Relaxed point defects in Lu2Zr3S9 (R-3m)

Each is one defect in a periodic cell, named by the atoms that it adds and removes. Nearby atoms may have rearranged, and its site needn't be the most stable one. Unless it was free, the lattice is the bulk crystal's, which may come from another functional.

One S vacancy (Lu12S53Zr18), relaxed in r2SCAN+rVV10:
83
Lattice="-5.6101 -9.7169 0 -5.6101 9.7169 0 0 -19.4339 -17.9927" pbc="T T T"
Zr -9.393 -22.563 -17.973
Zr -7.597 -19.452 -17.973
Zr -9.341 -16.307 -17.901
Zr -7.379 -12.908 -17.901
Lu -5.759 -16.109 -17.572
S -7.42 -23.771 -16.654
S -5.564 -20.556 -16.654
S -5.704 -26.883 -16.562
S -3.801 -23.717 -16.632
S -2.011 -20.486 -16.562
S -9.322 -20.53 -16.503
S -7.639 -17.377 -16.398
S -5.601 -13.847 -16.398
Lu -5.607 -22.675 -14.969
S -5.621 -18.391 -13.468
S -3.714 -15.088 -13.468
S -5.636 -12.064 -13.518
S -7.678 -8.523 -13.541
S -3.59 -8.521 -13.518
S -7.548 -15.076 -13.448
S -1.831 -11.899 -13.351
S -9.416 -11.897 -13.332
S -5.625 -5.331 -13.332
Lu -5.635 -9.703 -12.462
Zr -7.453 -19.344 -12.012
Zr -3.804 -19.342 -11.994
Zr -9.272 -16.186 -11.983
Lu -5.628 -16.185 -11.98
Zr -1.981 -16.185 -11.994
Zr -7.449 -13.028 -11.983
Zr -3.805 -13.024 -12.012
Lu -5.627 -3.229 -11.536
S -3.806 -10.759 -10.669
S -7.44 -10.748 -10.657
S -5.633 -7.617 -10.657
S -5.631 -20.301 -10.485
S -7.549 -17.304 -10.531
S -3.701 -17.297 -10.527
S -9.196 -14.124 -10.467
S -2.065 -14.123 -10.485
S -5.619 -13.961 -10.531
Lu -5.607 -9.719 -9.001
S -5.596 -5.461 -7.457
S -9.168 -5.305 -7.511
S -2.024 -5.31 -7.515
S -7.517 -2.138 -7.451
S -3.679 -2.14 -7.457
S -5.599 0.876 -7.511
S -5.595 -11.822 -7.339
S -7.418 -8.673 -7.337
S -3.779 -8.678 -7.339
Lu -5.596 -16.203 -6.445
Zr -7.42 -6.403 -6
Zr -3.772 -6.409 -6.003
Zr -9.244 -3.245 -5.99
Lu -5.597 -3.247 -5.986
Zr -1.946 -3.246 -6.003
Zr -7.422 -0.089 -5.99
Zr -3.775 -0.089 -6
Lu -5.596 -9.725 -5.544
S -5.596 -14.105 -4.64
S -9.388 -7.536 -4.645
S -1.802 -7.535 -4.64
S -7.636 -10.902 -4.48
S -3.559 -10.901 -4.47
S -5.597 -7.37 -4.48
S -7.52 -4.359 -4.525
S -3.668 -4.36 -4.538
S -5.595 -1.025 -4.525
Lu -5.589 3.227 -3.009
S -5.47 -5.507 -1.634
S -3.575 -2.226 -1.634
S -7.656 -2.058 -1.504
S -9.289 1.13 -1.449
S -2.002 1.156 -1.406
S -5.622 7.479 -1.449
S -7.424 4.286 -1.329
S -5.568 1.194 -1.224
S -3.818 4.225 -1.224
Lu -5.63 -3.227 -0.398
Zr -7.197 -6.382 -0.245
Zr -3.681 -0.293 -0.245
Lu -0.028 0.016 -0.009
